Relaxed surfaces of GeCd6Te8 (Imm2)

Miller indices refer to the conventional cell with roughly a = 8.8 Å, b = 9.0 Å, c = 12.7 Å. A slab's termination, or an adsorbate's site, needn't be the most stable one. Unless it was free, the lattice is the bulk crystal's, which may come from another functional.

A (100) slab (18 Cd, 3 Ge and 24 Te atoms), relaxed in r2SCAN+rVV10:
45
Lattice="8.9706 0 0 0 12.3642 0 0 0 28.4198" pbc="T T F"
Te 0 4.907 6.98
Te 4.485 4.964 7.537
Cd 2.119 3.505 8.029
Cd 6.851 3.505 8.029
Te 1.906 1.18 9.45
Te 7.064 1.18 9.45
Cd 0 6.171 9.515
Te 2.407 7.778 9.587
Te 6.564 7.778 9.587
Ge 4.485 6.193 9.842
Cd 4.485 0.527 9.953
Cd 2.183 2.932 11.635
Cd 6.788 2.932 11.635
Te 4.485 10.785 11.827
Te 0 4.645 11.877
Te 0 10.928 11.943
Te 4.485 4.613 11.962
Cd 2.206 9.104 12.135
Cd 6.764 9.104 12.135
Te 2.107 1.471 14.21
Te 6.864 1.471 14.21
Cd 0 6.379 14.21
Te 2.567 7.348 14.21
Te 6.404 7.348 14.21
Ge 0 12.179 14.21
Cd 4.485 12.158 14.21
Cd 2.206 9.104 16.285
Cd 6.764 9.104 16.285
Te 0 4.645 16.542
Te 4.485 4.613 16.458
Te 0 10.928 16.477
Te 4.485 10.785 16.593
Cd 2.183 2.932 16.785
Cd 6.788 2.932 16.785
Cd 4.485 0.527 18.467
Ge 4.485 6.193 18.578
Te 2.407 7.778 18.833
Te 6.564 7.778 18.833
Cd 0 6.171 18.904
Te 1.906 1.18 18.97
Te 7.064 1.18 18.97
Cd 2.119 3.505 20.391
Cd 6.851 3.505 20.391
Te 4.485 4.964 20.883
Te 0 4.907 21.439

A (301) slab (24 Cd, 4 Ge and 32 Te atoms), relaxed in r2SCAN+rVV10 with the first 28 atoms held:
60
Lattice="8.9706 0 0 -4.4853 19.1128 0 0 0 28.045" pbc="T T F"
Te 0 11.23 11.707
Te 2.122 1.522 11.773
Te 6.849 1.522 11.773
Te 4.485 11.15 11.85
Cd 2.25 9.47 11.891
Cd 6.72 9.47 11.891
Cd 0 19.004 12.179
Ge 4.485 19.046 12.169
Te 0 5.107 13.166
Te 4.485 5.245 13.254
Te -1.906 14.339 13.341
Te 1.906 14.339 13.341
Cd 4.485 13.458 13.561
Cd 2.235 3.603 13.917
Cd 6.736 3.603 13.917
Te 4.485 18.345 14.695
Te 2.364 8.637 14.761
Te 6.607 8.637 14.761
Te 0 18.265 14.838
Cd -2.235 16.585 14.879
Cd 2.235 16.585 14.879
Cd 0 7.006 15.167
Ge 4.485 7.048 15.157
Te 4.485 12.222 16.154
Te 0 12.36 16.242
Te 1.906 2.341 16.329
Te 7.065 2.341 16.329
Cd 4.485 1.46 16.548
Te 4.485 10.271 6.996
Te 0 10.387 7.393
Cd 2.357 9.143 8.291
Cd 6.614 9.143 8.291
Te -2.101 13.682 8.779
Te 2.101 13.682 8.779
Cd 4.485 12.106 9.183
Ge 0 12.224 9.262
Te 0 17.319 10.004
Te 2.591 7.214 10.24
Te 6.379 7.214 10.24
Te 4.485 17.215 10.355
Cd 0 6.737 10.777
Cd -2.065 15.696 10.918
Cd 2.065 15.696 10.918
Cd -2.261 10.728 16.855
Cd 2.261 10.728 16.855
Cd 2.265 4.808 17.345
Cd 6.705 4.808 17.345
Te 4.485 6.452 17.716
Te -2.111 15.897 17.723
Te 2.111 15.897 17.723
Te 0 6.318 17.944
Ge 0 14.376 17.941
Cd 4.485 14.291 18.08
Cd 0 8.984 19.132
Te 2.602 9.553 19.419
Te 6.369 9.553 19.419
Cd -2.365 12.159 20.252
Cd 2.365 12.159 20.252
Te 0 13.656 20.467
Te 4.485 13.757 20.897

A (101) slab (12 Cd, 2 Ge and 16 Te atoms), relaxed in r2SCAN+rVV10 with the first 15 atoms held:
30
Lattice="8.9258 0 0 -4.418 7.7557 0 0 0 26.3159" pbc="T T F"
Te 8.686 0.139 10.874
Te 2.031 4.007 11.037
Te 4.704 0.25 11.177
Te 6.619 3.545 11.177
Cd 2.233 1.305 11.726
Cd 4.479 5.169 11.726
Cd -0.381 5.41 11.721
Te 6.268 1.545 14.618
Te -0.264 5.341 14.59
Te 1.993 1.575 14.694
Te 4.126 5.244 14.694
Ge 4.194 2.75 15.674
Cd -2.448 6.611 15.7
Cd -0.441 2.859 15.865
Cd 1.805 6.723 15.865
Te 4.479 2.584 6.969
Te -0.003 2.401 7.258
Te 2.42 6.57 7.258
Te -2.258 6.5 7.357
Cd 2.343 3.826 8.236
Ge -4.38 7.733 8.267
Cd 4.49 0.173 8.376
Cd 6.58 3.769 8.376
Te 3.854 2.948 18.373
Cd 4.263 0.254 18.579
Cd 8.297 0.366 18.603
Cd 6.398 3.926 18.579
Te -2.608 6.704 18.583
Te -0.003 2.984 18.679
Te 1.914 6.281 18.679
